Relaxed structures from a DFT study of gaseous HfCl4(OMe2); name: tetrachloro(dimethyl ether)hafnium

They can include metastable forms and fragments. An ion may have rearranged or come apart. Learned potentials proposed many of the starting structures.

The neutral form of HfCl4(OMe2) (2 C, 4 Cl, 6 H, 1 Hf and 1 O atoms, singlet), relaxed in ωB97X-D3(BJ):
14
pbc="F F F"
Hf 1.792 -0.223 0.575
Cl 2.36 -0.92 -1.592
Cl 1.166 2.024 0.941
Cl 3.966 -0.017 1.399
Cl 1.074 -1.89 2.063
C -0.735 0.372 -1.453
O -0.41 -0.295 -0.221
C -1.494 -0.178 0.717
H -0.854 1.452 -1.27
H 0.084 0.194 -2.156
H -1.669 -0.052 -1.852
H -1.226 -0.749 1.611
H -1.65 0.882 0.973
H -2.404 -0.6 0.264

The cation of HfCl4(OMe2) (2 C, 4 Cl, 6 H, 1 Hf and 1 O atoms, charge +1, doublet), relaxed in ωB97X-D3(BJ):
14
pbc="F F F"
Hf 1.644 -0.502 0.305
Cl 2.332 -1.051 -1.808
Cl 1.628 1.788 1.204
Cl 3.759 0.339 1.241
Cl 1.299 -2.324 1.645
C -0.892 0.434 -1.444
O -0.411 -0.122 -0.182
C -1.413 -0.063 0.876
H -1.118 1.499 -1.297
H -0.098 0.3 -2.187
H -1.789 -0.125 -1.743
H -0.975 -0.511 1.777
H -1.681 0.987 1.055
H -2.286 -0.649 0.558

The anion of HfCl4(OMe2) (2 C, 4 Cl, 6 H, 1 Hf and 1 O atoms, charge -1, doublet), relaxed in ωB97X-D3(BJ):
14
pbc="F F F"
Hf 1.839 -0.204 0.634
Cl 2.283 -1.658 -1.284
Cl 0.947 1.904 1.529
Cl 4.13 0.543 0.81
Cl 0.825 -1.843 2.178
C -0.584 0.401 -1.449
O -0.432 -0.298 -0.222
C -1.578 -0.161 0.613
H -0.631 1.489 -1.267
H 0.289 0.162 -2.069
H -1.507 0.065 -1.958
H -1.379 -0.729 1.529
H -1.741 0.901 0.862
H -2.462 -0.572 0.095

The neutral form of HfCl3(OMe2) (2 C, 3 Cl, 6 H, 1 Hf and 1 O atoms, doublet), relaxed in ωB97X-D3(BJ):
13
pbc="F F F"
Hf -0.38 1.745 0.854
Cl 1.851 1.923 1.638
Cl -1.771 2.918 2.325
Cl -1.397 1.845 -1.295
C -0.837 -1.327 0.079
O 0.2 -0.344 0.193
C 1.214 -0.491 -0.816
H -1.545 -1.15 0.9
H -1.352 -1.22 -0.889
H -0.396 -2.332 0.176
H 1.983 0.266 -0.614
H 1.657 -1.496 -0.738
H 0.773 -0.336 -1.813

The cation of HfCl3(OMe2) (2 C, 3 Cl, 6 H, 1 Hf and 1 O atoms, charge +1, singlet), relaxed in ωB97X-D3(BJ):
13
pbc="F F F"
Hf -1.804 0.148 0.513
Cl -1.689 0.322 2.791
Cl -2.51 2.094 -0.458
Cl -2.905 -1.718 -0.222
C 0.813 -1.199 -0.809
O 0.188 -0.078 -0.104
C 1.109 1.006 0.238
H 1.586 -1.627 -0.157
H 0.024 -1.934 -1.013
H 1.241 -0.818 -1.746
H 0.529 1.786 0.753
H 1.534 1.408 -0.692
H 1.884 0.609 0.906

The anion of HfCl3(OMe2) (2 C, 3 Cl, 6 H, 1 Hf and 1 O atoms, charge -1, singlet), relaxed in ωB97X-D3(BJ):
13
pbc="F F F"
Hf -0.666 1.543 1.143
Cl 1.447 1.315 2.336
Cl -1.623 3.417 2.289
Cl -2.329 1.243 -0.625
C -0.585 -1.486 -0.23
O 0.214 -0.348 0.065
C 1.276 -0.141 -0.858
H -1.374 -1.526 0.533
H -1.047 -1.383 -1.226
H 0.042 -2.394 -0.182
H 1.831 0.743 -0.515
H 1.938 -1.025 -0.861
H 0.876 0.042 -1.869
